Relaxed crystal structures

InAlCl4 (P21/c), relaxed in r2SCAN+rVV10:
{"group": "P2_1/c", "cell": {"a": 7.118, "b": 10.377, "c": 11.299, "beta": 125.71}, "sites": [["In", "4e", 0.0219, 0.1965, 0.2025], ["Al", "4e", 0.4385, 0.059, 0.6886], ["Cl", "4e", 0.1937, 0.5843, 0.6663], ["Cl", "4e", 0.2836, 0.228, 0.5552], ["Cl", "4e", 0.2984, 0.0442, 0.8129], ["Cl", "4e", 0.3674, 0.6125, 0.0637]]}

CdAlCl4 (P-3), relaxed in r2SCAN+rVV10:
{"group": "P-3", "cell": {"a": 6.41, "c": 8.987}, "sites": [["Cd", "2c", 0, 0, 0.1447], ["Al", "2d", "1/3", "2/3", 0.2419], ["Cl", "2d", "1/3", "2/3", 0.0067], ["Cl", "6g", 0.3168, 0.3442, 0.3291]]}

InAlCl4 (Pnna), relaxed in r2SCAN+rVV10:
{"group": "Pnna", "cell": {"a": 7.417, "b": 9.614, "c": 9.543}, "sites": [["In", "4d", 0.1754, 0.25, 0.25], ["Al", "4c", 0.25, 0, 0.6868], ["Cl", "8e", 0.0222, 0.0487, 0.8171], ["Cl", "8e", 0.1679, 0.6722, 0.9423]]}

AlSeCl (Pnnm), relaxed in r2SCAN+rVV10:
{"group": "Pnnm", "cell": {"a": 5.567, "b": 14.586, "c": 3.773}, "sites": [["Al", "4g", 0.4645, 0.3152, 0], ["Se", "4g", 0.2357, 0.1736, 0], ["Cl", "4g", 0.2361, 0.4296, 0]]}

AlSeCl7 (R3m), relaxed in r2SCAN+rVV10:
{"group": "R3m", "cell": {"a": 7.262, "c": 17.716}, "sites": [["Al", "3a", 0, 0, 0], ["Se", "3a", 0, 0, 0.3955], ["Cl", "3a", 0, 0, 0.1186], ["Cl", "9b", 0.1491, 0.8509, 0.4559], ["Cl", "9b", 0.1589, 0.8411, 0.9529]]}

AlSeCl (P21/c), relaxed in r2SCAN+rVV10:
{"group": "P2_1/c", "cell": {"a": 7.536, "b": 6.558, "c": 6.405, "beta": 85.26}, "sites": [["Al", "4e", 0.1424, 0.0787, 0.1535], ["Se", "4e", 0.1492, 0.0727, 0.7737], ["Cl", "4e", 0.3604, 0.9252, 0.2632]]}

AlSeCl (Pnma), relaxed in r2SCAN+rVV10:
{"group": "Pnma", "cell": {"a": 14.977, "b": 3.794, "c": 5.429}, "sites": [["Al", "4c", 0.3172, 0.25, 0.455], ["Se", "4c", 0.1776, 0.25, 0.2313], ["Cl", "4c", 0.4321, 0.25, 0.2348]]}
